Relaxed structures from a DFT study of RhCl adsorbed on Rh(111)

They can include metastable forms and reference structures, such as a clean host or a free molecule. Learned potentials proposed many of the starting structures, and made any amorphous part.

A slab (ClRh65), relaxed in rev-vdW-DF2 with the first 32 atoms held:
66
Lattice="10.7803 0 0 -5.3901 9.336 0 0 0 22.5" pbc="T T F"
Rh 0 1.556 6
Rh 2.695 1.556 6
Rh 5.39 1.556 6
Rh 8.085 1.556 6
Rh -1.347 3.89 6
Rh 1.347 3.89 6
Rh 4.043 3.89 6
Rh 6.738 3.89 6
Rh -2.695 6.224 6
Rh 0 6.224 6
Rh 2.695 6.224 6
Rh 5.39 6.224 6
Rh -4.043 8.558 6
Rh -1.348 8.558 6
Rh 1.348 8.558 6
Rh 4.043 8.558 6
Rh 1.347 0.778 8.2
Rh 4.043 0.778 8.2
Rh 6.738 0.778 8.2
Rh 9.433 0.778 8.2
Rh 0 3.112 8.2
Rh 2.695 3.112 8.2
Rh 5.39 3.112 8.2
Rh 8.085 3.112 8.2
Rh -1.347 5.446 8.2
Rh 1.347 5.446 8.2
Rh 4.043 5.446 8.2
Rh 6.738 5.446 8.2
Rh -2.695 7.78 8.2
Rh 0 7.78 8.2
Rh 2.695 7.78 8.2
Rh 5.39 7.78 8.2
Rh -0.003 0.006 10.363
Rh 2.694 0.005 10.364
Rh 5.391 0.008 10.375
Rh 8.075 0.004 10.365
Rh 1.341 2.337 10.37
Rh 4.044 2.339 10.37
Rh 6.726 2.334 10.361
Rh 9.422 2.344 10.382
Rh -0.022 4.66 10.392
Rh 2.687 4.669 10.365
Rh 5.385 4.662 10.365
Rh 8.084 4.659 10.39
Rh -4.042 7.003 10.363
Rh -1.354 7.004 10.368
Rh 1.338 7.004 10.363
Rh 4.038 7.004 10.362
Rh 0.021 1.549 12.534
Rh 8.15 1.486 12.526
Rh 2.699 1.56 12.537
Rh 1.352 3.896 12.534
Rh 4.022 3.904 12.537
Rh 6.696 3.98 12.528
Rh 0.001 6.236 12.53
Rh 2.686 6.231 12.531
Rh 5.376 6.24 12.527
Rh -2.705 6.257 12.537
Rh 4.041 8.546 12.529
Rh -4.043 8.564 12.53
Rh -1.348 8.571 12.537
Rh 1.344 8.554 12.542
Rh 5.346 1.541 12.604
Rh -1.342 3.898 12.636
Rh 7.005 2.489 14.426
Cl -1.805 3.637 14.996

A slab (ClRh65), relaxed in rev-vdW-DF2 with the first 32 atoms held:
66
Lattice="10.7803 0 0 -5.3901 9.336 0 0 0 22.5" pbc="T T F"
Rh 0 1.556 6
Rh 2.695 1.556 6
Rh 5.39 1.556 6
Rh 8.085 1.556 6
Rh -1.347 3.89 6
Rh 1.347 3.89 6
Rh 4.043 3.89 6
Rh 6.738 3.89 6
Rh -2.695 6.224 6
Rh 0 6.224 6
Rh 2.695 6.224 6
Rh 5.39 6.224 6
Rh -4.043 8.558 6
Rh -1.348 8.558 6
Rh 1.348 8.558 6
Rh 4.043 8.558 6
Rh 1.347 0.778 8.2
Rh 4.043 0.778 8.2
Rh 6.738 0.778 8.2
Rh 9.433 0.778 8.2
Rh 0 3.112 8.2
Rh 2.695 3.112 8.2
Rh 5.39 3.112 8.2
Rh 8.085 3.112 8.2
Rh -1.347 5.446 8.2
Rh 1.347 5.446 8.2
Rh 4.043 5.446 8.2
Rh 6.738 5.446 8.2
Rh -2.695 7.78 8.2
Rh 0 7.78 8.2
Rh 2.695 7.78 8.2
Rh 5.39 7.78 8.2
Rh 2.688 0.004 10.365
Rh 5.385 0.007 10.363
Rh 8.09 0.006 10.372
Rh 10.772 0.007 10.369
Rh -1.347 2.334 10.36
Rh 1.337 2.337 10.369
Rh 4.039 2.337 10.37
Rh 6.741 2.345 10.386
Rh -0.003 4.661 10.372
Rh 2.694 4.668 10.364
Rh 5.404 4.66 10.392
Rh 8.078 4.66 10.386
Rh -1.356 7.003 10.363
Rh 1.341 7.006 10.36
Rh 4.042 7.003 10.364
Rh 6.734 7.004 10.37
Rh 5.358 1.549 12.531
Rh 8.02 1.495 12.526
Rh 2.681 1.563 12.539
Rh 1.351 3.899 12.539
Rh 4.017 3.897 12.534
Rh -1.327 3.977 12.526
Rh -0.002 6.237 12.528
Rh 2.686 6.229 12.53
Rh 5.371 6.243 12.534
Rh -2.705 6.256 12.531
Rh -4.056 8.567 12.539
Rh -1.356 8.563 12.531
Rh 1.335 8.553 12.528
Rh 4.037 8.551 12.539
Rh 0.039 1.534 12.598
Rh 6.711 3.905 12.633
Rh 9.171 2.485 14.431
Cl 7.194 3.627 14.986

A slab (ClRh65), relaxed in rev-vdW-DF2 with the first 32 atoms held:
66
Lattice="10.7803 0 0 -5.3901 9.336 0 0 0 22.5" pbc="T T F"
Rh 0 1.556 6
Rh 2.695 1.556 6
Rh 5.39 1.556 6
Rh 8.085 1.556 6
Rh -1.347 3.89 6
Rh 1.347 3.89 6
Rh 4.043 3.89 6
Rh 6.738 3.89 6
Rh -2.695 6.224 6
Rh 0 6.224 6
Rh 2.695 6.224 6
Rh 5.39 6.224 6
Rh -4.043 8.558 6
Rh -1.348 8.558 6
Rh 1.348 8.558 6
Rh 4.043 8.558 6
Rh 1.347 0.778 8.2
Rh 4.043 0.778 8.2
Rh 6.738 0.778 8.2
Rh 9.433 0.778 8.2
Rh 0 3.112 8.2
Rh 2.695 3.112 8.2
Rh 5.39 3.112 8.2
Rh 8.085 3.112 8.2
Rh -1.347 5.446 8.2
Rh 1.347 5.446 8.2
Rh 4.043 5.446 8.2
Rh 6.738 5.446 8.2
Rh -2.695 7.78 8.2
Rh 0 7.78 8.2
Rh 2.695 7.78 8.2
Rh 5.39 7.78 8.2
Rh 2.691 0.002 10.361
Rh 5.385 0.003 10.361
Rh 8.087 0.012 10.38
Rh 10.772 0.011 10.373
Rh 1.333 2.336 10.372
Rh 4.037 2.337 10.366
Rh 6.74 2.339 10.373
Rh 9.425 2.338 10.37
Rh -0.01 4.66 10.38
Rh 2.681 4.669 10.366
Rh 5.39 4.668 10.365
Rh 8.082 4.663 10.373
Rh -1.353 7.005 10.361
Rh 1.339 7.007 10.366
Rh 4.035 7.013 10.366
Rh 6.732 7.005 10.366
Rh 2.704 1.564 12.533
Rh 5.369 1.561 12.533
Rh 1.348 3.896 12.546
Rh 4.029 3.899 12.531
Rh 6.712 3.905 12.543
Rh -2.711 6.24 12.533
Rh -0.004 6.237 12.534
Rh 2.688 6.228 12.53
Rh 5.375 6.231 12.531
Rh -4.045 8.546 12.533
Rh -1.353 8.561 12.532
Rh 1.334 8.555 12.534
Rh 4.037 8.554 12.546
Rh 0.089 1.504 12.566
Rh 7.989 1.516 12.567
Rh -1.362 3.993 12.567
Rh -1.343 2.332 14.361
Cl -1.295 2.329 16.558

A slab (ClRh65), relaxed in rev-vdW-DF2 with the first 32 atoms held:
66
Lattice="10.7803 0 0 -5.3901 9.336 0 0 0 22.5" pbc="T T F"
Rh 0 1.556 6
Rh 2.695 1.556 6
Rh 5.39 1.556 6
Rh 8.085 1.556 6
Rh -1.347 3.89 6
Rh 1.347 3.89 6
Rh 4.043 3.89 6
Rh 6.738 3.89 6
Rh -2.695 6.224 6
Rh 0 6.224 6
Rh 2.695 6.224 6
Rh 5.39 6.224 6
Rh -4.043 8.558 6
Rh -1.348 8.558 6
Rh 1.348 8.558 6
Rh 4.043 8.558 6
Rh 1.347 0.778 8.2
Rh 4.043 0.778 8.2
Rh 6.738 0.778 8.2
Rh 9.433 0.778 8.2
Rh 0 3.112 8.2
Rh 2.695 3.112 8.2
Rh 5.39 3.112 8.2
Rh 8.085 3.112 8.2
Rh -1.347 5.446 8.2
Rh 1.347 5.446 8.2
Rh 4.043 5.446 8.2
Rh 6.738 5.446 8.2
Rh -2.695 7.78 8.2
Rh 0 7.78 8.2
Rh 2.695 7.78 8.2
Rh 5.39 7.78 8.2
Rh 2.695 0.004 10.368
Rh 5.385 0.008 10.368
Rh 8.078 0.011 10.365
Rh 10.775 0.005 10.363
Rh 1.345 2.341 10.368
Rh 4.039 2.34 10.365
Rh 9.425 2.343 10.365
Rh 6.733 2.354 10.394
Rh -0.007 4.678 10.369
Rh 2.693 4.673 10.368
Rh 5.4 4.663 10.391
Rh 8.077 4.672 10.367
Rh -1.35 7.001 10.373
Rh 1.351 7.01 10.351
Rh 4.044 7.002 10.366
Rh 6.735 7.001 10.365
Rh 8.089 1.543 12.529
Rh -0.007 1.555 12.527
Rh 2.689 1.56 12.534
Rh 5.38 1.554 12.533
Rh -1.305 3.858 12.543
Rh 1.359 3.896 12.546
Rh 4.022 3.895 12.533
Rh 2.674 6.234 12.532
Rh 5.37 6.248 12.529
Rh -2.716 6.288 12.545
Rh 1.337 8.55 12.528
Rh -4.053 8.567 12.526
Rh -1.349 8.578 12.548
Rh 4.03 8.562 12.529
Rh 6.72 3.89 12.632
Rh -0.006 6.227 12.596
Rh -1.643 5.291 14.514
Cl 7.148 4.162 14.977

A slab (ClRh65), relaxed in rev-vdW-DF2 with the first 32 atoms held:
66
Lattice="10.7803 0 0 -5.3901 9.336 0 0 0 22.5" pbc="T T F"
Rh 0 1.556 6
Rh 2.695 1.556 6
Rh 5.39 1.556 6
Rh 8.085 1.556 6
Rh -1.347 3.89 6
Rh 1.347 3.89 6
Rh 4.043 3.89 6
Rh 6.738 3.89 6
Rh -2.695 6.224 6
Rh 0 6.224 6
Rh 2.695 6.224 6
Rh 5.39 6.224 6
Rh -4.043 8.558 6
Rh -1.348 8.558 6
Rh 1.348 8.558 6
Rh 4.043 8.558 6
Rh 1.347 0.778 8.2
Rh 4.043 0.778 8.2
Rh 6.738 0.778 8.2
Rh 9.433 0.778 8.2
Rh 0 3.112 8.2
Rh 2.695 3.112 8.2
Rh 5.39 3.112 8.2
Rh 8.085 3.112 8.2
Rh -1.347 5.446 8.2
Rh 1.347 5.446 8.2
Rh 4.043 5.446 8.2
Rh 6.738 5.446 8.2
Rh -2.695 7.78 8.2
Rh 0 7.78 8.2
Rh 2.695 7.78 8.2
Rh 5.39 7.78 8.2
Rh -0.005 0.007 10.368
Rh 2.688 0.01 10.365
Rh 5.386 0.004 10.363
Rh 8.085 0.003 10.368
Rh -1.35 2.339 10.365
Rh 4.035 2.341 10.365
Rh 6.735 2.34 10.368
Rh 1.343 2.353 10.393
Rh -2.697 4.671 10.368
Rh 0.01 4.663 10.391
Rh 2.687 4.671 10.367
Rh 5.384 4.676 10.37
Rh -4.039 7.009 10.351
Rh -1.346 7.001 10.365
Rh 1.345 7 10.365
Rh 4.041 7 10.373
Rh 2.699 1.544 12.53
Rh -0.011 1.553 12.533
Rh 5.383 1.554 12.527
Rh 8.079 1.559 12.534
Rh -1.367 3.894 12.533
Rh 4.087 3.856 12.544
Rh 6.75 3.895 12.547
Rh -2.717 6.233 12.532
Rh -0.02 6.248 12.529
Rh 2.673 6.289 12.546
Rh -4.054 8.549 12.529
Rh -1.36 8.562 12.529
Rh 1.338 8.566 12.526
Rh 4.041 8.577 12.548
Rh 1.332 3.89 12.631
Rh 5.384 6.226 12.597
Rh 3.743 5.29 14.511
Cl 1.76 4.149 14.979
